Relaxed crystal structures

CsAg(NO3)2 (C2/m), relaxed in r2SCAN:
{"group": "C2/m", "cell": {"a": 20.619, "b": 5.573, "c": 5.494, "beta": 95.94}, "sites": [["Cs", "4i", 0.0905, 0, 0.2851], ["Ag", "4i", 0.3213, 0, 0.1799], ["N", "4i", 0.2597, 0, 0.6627], ["N", "4i", 0.4612, 0, 0.2348], ["O", "4i", 0.2186, 0, 0.8145], ["O", "4i", 0.2407, 0, 0.4372], ["O", "4i", 0.3196, 0, 0.7323], ["O", "4i", 0.4785, 0, 0.7416], ["O", "8j", 0.0702, 0.3051, 0.7775]]}

NaNO2 (Imm2), relaxed in r2SCAN:
{"group": "Imm2", "cell": {"a": 3.488, "b": 5.39, "c": 5.514}, "sites": [["Na", "2a", 0, 0, 0.587], ["N", "2a", 0, 0, 0.123], ["O", "4d", 0, 0.1959, -0.0006]]}

KNO2 (Imm2), relaxed in r2SCAN:
{"group": "Imm2", "cell": {"a": 4.053, "b": 5.792, "c": 6.28}, "sites": [["K", "2a", 0, 0, 0.572], ["N", "2a", 0, 0, 0.1041], ["O", "4d", 0, 0.1832, -0.0033]]}

Na3NO4 (Pmn21), relaxed in r2SCAN:
{"group": "Pmn2_1", "cell": {"a": 6.659, "b": 5.685, "c": 5.252}, "sites": [["Na", "4b", 0.2387, 0.3233, 0.985], ["Na", "2a", 0.5, 0.8797, 0.9817], ["N", "2a", 0, 0.8106, -0.0034], ["O", "4b", 0.1705, 0.7052, 0.8971], ["O", "2a", 0, 0.0472, 0.935], ["O", "2a", 0.5, 0.2176, 0.755]]}

Na2(NO2)(NO3) (C2), relaxed in r2SCAN:
{"group": "C2", "cell": {"a": 8.512, "b": 4.792, "c": 6.371, "beta": 120.45}, "sites": [["Na", "4c", 0.2421, 0.5, 0.2322], ["N", "2a", 0, 0.1006, 0], ["N", "2b", 0, 0.5271, 0.5], ["O", "4c", 0.1373, 0.9624, 0.0391], ["O", "2b", 0, 0.2665, 0.5], ["O", "4c", 0.1001, 0.6592, 0.4437]]}

KNO2 (P21/c), relaxed in r2SCAN:
{"group": "P2_1/n", "cell": {"a": 4.383, "b": 9.727, "c": 6.993, "beta": 109.35}, "sites": [["K", "4e", 0.2002, 0.1382, 0.2847], ["N", "4e", 0.247, 0.0911, 0.8196], ["O", "4e", 0.2572, 0.2033, 0.9108], ["O", "4e", 0.3989, 0.0888, 0.6956]]}

Rb2NaNO4 (P21/m), relaxed in r2SCAN:
{"group": "P2_1/m", "cell": {"a": 5.617, "b": 5.674, "c": 7.46, "beta": 90.85}, "sites": [["Rb", "2e", 0.8013, 0.25, 0.4946], ["Rb", "2e", 0.3622, 0.25, 0.8054], ["Na", "2e", 0.8556, 0.25, 0.0249], ["N", "2e", 0.2845, 0.25, 0.242], ["O", "2e", 0.2971, 0.25, 0.4248], ["O", "2e", 0.5099, 0.25, 0.1722], ["O", "4f", 0.1602, 0.0502, 0.1812]]}

K4NO4(NO3) (Cm), relaxed in r2SCAN:
{"group": "Cm", "cell": {"a": 9.79, "b": 5.698, "c": 7.191, "beta": 89.02}, "sites": [["K", "2a", 0, 0, 0.235], ["K", "2a", -0.0156, 0, 0.772], ["K", "2a", 0.659, 0, 0.0265], ["K", "2a", 0.3185, 0, 0.5903], ["N", "2a", 0.3183, 0, 0.0393], ["N", "2a", 0.6517, 0, 0.5246], ["O", "2a", 0.2953, 0, 0.2273], ["O", "2a", 0.1937, 0, 0.9481], ["O", "4b", 0.3912, 0.1974, 0.985], ["O", "2a", 0.7794, 0, 0.5314], ["O", "4b", 0.5878, 0.1902, 0.5215]]}

K5NO4(NO3)2 (Imm2), relaxed in r2SCAN:
{"group": "Imm2", "cell": {"a": 5.417, "b": 17.972, "c": 5.413}, "sites": [["K", "2b", 0, 0.5, 0.056], ["K", "4d", 0, 0.1151, 0.4369], ["K", "4d", 0, 0.378, 0.4988], ["N", "2a", 0, 0, 0.0262], ["N", "4d", 0, 0.2755, 0.988], ["O", "4d", 0, 0.063, 0.8835], ["O", "4c", 0.2111, 0, 0.1771], ["O", "4d", 0, 0.3472, 0.9927], ["O", "4d", 0, 0.2415, 0.1866], ["O", "4d", 0, 0.2435, 0.786]]}

Cs3NO4 (Pmmn), relaxed in PBE:
{"group": "Pmmn", "origin": 2, "cell": {"a": 6.159, "b": 8.705, "c": 6.384}, "sites": [["Cs", "2a", 0.25, 0.25, 0.2329], ["Cs", "4e", 0.25, 0.4935, 0.7316], ["N", "2b", 0.25, 0.75, 0.3173], ["O", "4e", 0.25, 0.6183, 0.1955], ["O", "4f", 0.5636, 0.25, 0.5508]]}

NaNO2 (P21/c), relaxed in r2SCAN:
{"group": "P2_1/n", "cell": {"a": 4.174, "b": 8.215, "c": 6.433, "beta": 110.1}, "sites": [["Na", "4e", 0.2128, 0.1476, 0.3017], ["N", "4e", 0.2262, 0.0772, 0.8012], ["O", "4e", 0.2367, 0.1955, 0.9264], ["O", "4e", 0.4261, 0.0877, 0.6935]]}

CsNO2 (P3121), relaxed in r2SCAN:
{"group": "P3_121", "cell": {"a": 6.151, "c": 7.431}, "sites": [["Cs", "3a", 0.3356, 0, "1/3"], ["N", "3b", 0.2168, 0, "5/6"], ["O", "6c", 0.2376, 0.8272, 0.9063]]}
